Relaxed structures from a DFT study of the gas-phase reaction HfCl4 + cyclo[CH2SiH2CH2SiH2] → Hf(CH2SiH2CH2SiH2Cl)Cl3; second reactant: a molecular model of a carbosilane ring of two Si, surface modeled: a low-k organosilicate

They can include metastable forms and fragments. Learned potentials proposed many of the starting structures.

A free molecule (2 C, 4 Cl, 8 H, 1 Hf and 2 Si atoms, singlet), relaxed in ωB97X-D3(BJ):
17
pbc="F F F"
Hf -1.892 -0.113 -1.177
C 0.165 -0.762 -1.531
H 0.098 -1.806 -1.892
H 0.47 -0.151 -2.402
Si 1.493 -0.652 -0.244
H 1.452 -1.838 0.655
H 2.848 -0.601 -0.86
C 1.286 0.887 0.825
H 2.25 1.118 1.31
H 1.005 1.744 0.196
Si 0.056 0.624 2.167
H -0.698 1.806 2.624
H 0.646 -0.103 3.313
Cl -1.414 -0.747 1.489
Cl -3.402 -1.883 -0.82
Cl -1.927 2.069 -0.266
Cl -2.436 0.405 -3.388
